Relaxed structures: Fm-3m Pt(100) on Pnma CaZrO3(010)

4 cells of Pt(100) on 1 of CaZrO3(010), with [01-1] along [001]; the film is strained by +3.6% and +0.1% in the plane and −3.2% along its normal. The learned potential PET-MAD placed the film on the substrate, for up to three pairs of terminations. DFT then relaxed up to 6 Å on each side of the interface, with the rest of the substrate held and the rest of the film rigid, and the same atoms of each slab alone.

The interface (Ca10O30Pt24Zr10), relaxed in r2SCAN+rVV10:
74
Lattice="5.572 0 0 0 5.7655 0 0 0 43.2" pbc="T T F"
O 3.321 2.58 6.725
O 5.037 5.459 6.725
Ca 2.929 0.346 6.903
Ca 5.432 3.229 6.904
O 1.045 1.763 8.245
O 1.741 4.645 8.242
Zr 0.021 0.01 8.66
Zr 2.767 2.892 8.66
O 3.823 1.065 9.083
O 4.538 3.946 9.081
O 0.596 0.247 10.703
Ca 5.514 2.579 10.708
O 2.19 3.131 10.702
Ca 2.843 5.461 10.708
O 3.882 1.151 12.232
O 4.475 4.034 12.232
Zr 0 0 12.687
Zr 2.786 2.883 12.687
O 1.096 1.732 13.141
O 1.69 4.615 13.141
Ca 2.711 0.302 14.686
O 3.383 2.644 14.686
Ca 0.075 3.185 14.686
O 4.975 5.527 14.686
O 1.096 1.732 16.232
O 1.69 4.615 16.232
Zr 0 0 16.686
Zr 2.786 2.883 16.686
O 3.882 1.151 17.14
O 4.475 4.034 17.14
O 0.597 0.239 18.686
Ca 5.497 2.581 18.686
O 2.189 3.122 18.686
Ca 2.861 5.464 18.686
O 3.875 1.142 20.243
O 4.483 4.025 20.243
Zr 2.773 2.877 20.676
Zr 0.013 5.76 20.676
O 1.07 1.758 21.091
O 1.716 4.64 21.091
Ca 2.751 0.263 22.673
O 3.354 2.655 22.692
Ca 0.035 3.145 22.673
O 5.004 5.538 22.692
O 1.2 1.582 24.035
O 1.586 4.465 24.035
Zr 2.701 2.872 24.652
Zr 0.085 5.754 24.652
O 3.922 1.137 24.902
O 4.436 4.019 24.902
Pt 4.143 1.208 26.943
Pt 4.216 4.091 26.943
Pt 1.372 1.216 27.099
Pt 1.416 4.099 27.099
Pt 2.822 2.674 28.968
Pt 5.555 2.658 28.962
Pt 2.804 5.541 28.962
Pt 5.537 5.556 28.968
Pt 1.393 1.23 30.868
Pt 4.174 1.232 30.873
Pt 1.394 4.113 30.868
Pt 4.185 4.115 30.873
Pt 0.001 2.674 32.759
Pt 2.787 2.674 32.759
Pt 0.001 5.556 32.759
Pt 2.787 5.556 32.759
Pt 1.395 1.232 34.658
Pt 4.181 1.232 34.658
Pt 1.395 4.115 34.658
Pt 4.181 4.115 34.658
Pt 0.004 2.676 36.512
Pt 2.79 2.676 36.512
Pt 0.004 5.559 36.512
Pt 2.79 5.559 36.512

The strained slab of Fm-3m Pt(100) alone (Pt24), relaxed in r2SCAN+rVV10:
24
Lattice="5.572 0 0 0 5.7655 0 0 0 23.04" pbc="T T F"
Pt 1.392 1.225 6.823
Pt 4.179 1.225 6.823
Pt 1.392 4.107 6.823
Pt 4.178 4.108 6.823
Pt 2.785 2.665 8.683
Pt 5.571 2.665 8.683
Pt 2.785 5.548 8.683
Pt 5.571 5.548 8.683
Pt 1.392 1.222 10.572
Pt 4.178 1.222 10.572
Pt 1.391 4.105 10.572
Pt 4.177 4.105 10.572
Pt 2.785 2.662 12.468
Pt 5.571 2.662 12.468
Pt 2.785 5.545 12.468
Pt 5.571 5.545 12.468
Pt 1.394 1.221 14.368
Pt 4.18 1.221 14.368
Pt 1.394 4.104 14.368
Pt 4.18 4.104 14.368
Pt 0.002 2.665 16.221
Pt 2.788 2.665 16.221
Pt 0.002 5.547 16.221
Pt 2.788 5.547 16.221

The interface (Ca10O30Pt24Zr10), relaxed in r2SCAN+rVV10:
74
Lattice="5.572 0 0 0 5.7655 0 0 0 43.2" pbc="T T F"
O 3.847 1.101 6.646
O 4.512 3.982 6.644
Zr 5.446 0.007 7.069
Zr 2.91 2.891 7.069
O 1.19 1.575 7.425
O 1.596 4.459 7.425
Ca 2.647 0.253 8.864
Ca 0.138 3.135 8.866
O 3.409 2.646 8.981
O 4.949 5.529 8.981
O 1.104 1.714 10.505
O 1.682 4.597 10.505
Zr 2.782 2.864 10.989
Zr 0.004 5.747 10.99
O 3.882 1.151 11.433
O 4.475 4.034 11.433
O 0.597 0.239 12.978
Ca 5.497 2.581 12.978
O 2.189 3.122 12.978
Ca 2.861 5.464 12.978
O 3.882 1.151 14.524
O 4.475 4.034 14.524
Zr 0 0 14.978
Zr 2.786 2.883 14.978
O 1.096 1.732 15.432
O 1.69 4.615 15.432
Ca 2.711 0.302 16.978
O 3.383 2.644 16.978
Ca 0.075 3.185 16.978
O 4.975 5.527 16.978
O 1.096 1.732 18.523
O 1.69 4.615 18.523
Zr 0 0 18.977
Zr 2.786 2.883 18.977
O 3.882 1.151 19.431
O 4.475 4.034 19.431
Ca 5.519 2.583 20.943
Ca 2.838 5.466 20.943
O 0.587 0.24 20.978
O 2.198 3.123 20.978
O 3.856 1.133 22.465
O 4.501 4.016 22.465
Zr 5.519 0.03 22.986
Zr 2.838 2.912 22.986
O 1.126 1.705 23.43
O 1.659 4.587 23.43
Ca 2.667 0.4 24.791
Ca 0.118 3.283 24.791
O 3.539 2.543 24.901
O 4.817 5.426 24.901
Pt 4.072 2.258 26.974
Pt 4.284 5.141 26.974
Pt 1.348 2.246 27.241
Pt 1.436 5.129 27.24
Pt 5.524 0.849 29.03
Pt 2.831 3.732 29.03
Pt 2.824 0.817 29.05
Pt 5.531 3.7 29.05
Pt 1.39 2.274 30.933
Pt 4.164 2.28 30.948
Pt 1.393 5.157 30.933
Pt 4.191 5.162 30.947
Pt 2.784 0.834 32.831
Pt 5.57 0.834 32.831
Pt 2.784 3.717 32.831
Pt 5.57 3.717 32.831
Pt 1.393 2.275 34.731
Pt 4.179 2.275 34.731
Pt 1.393 5.158 34.731
Pt 4.179 5.158 34.731
Pt 0.002 0.836 36.584
Pt 2.788 0.836 36.584
Pt 0.002 3.719 36.584
Pt 2.788 3.719 36.584
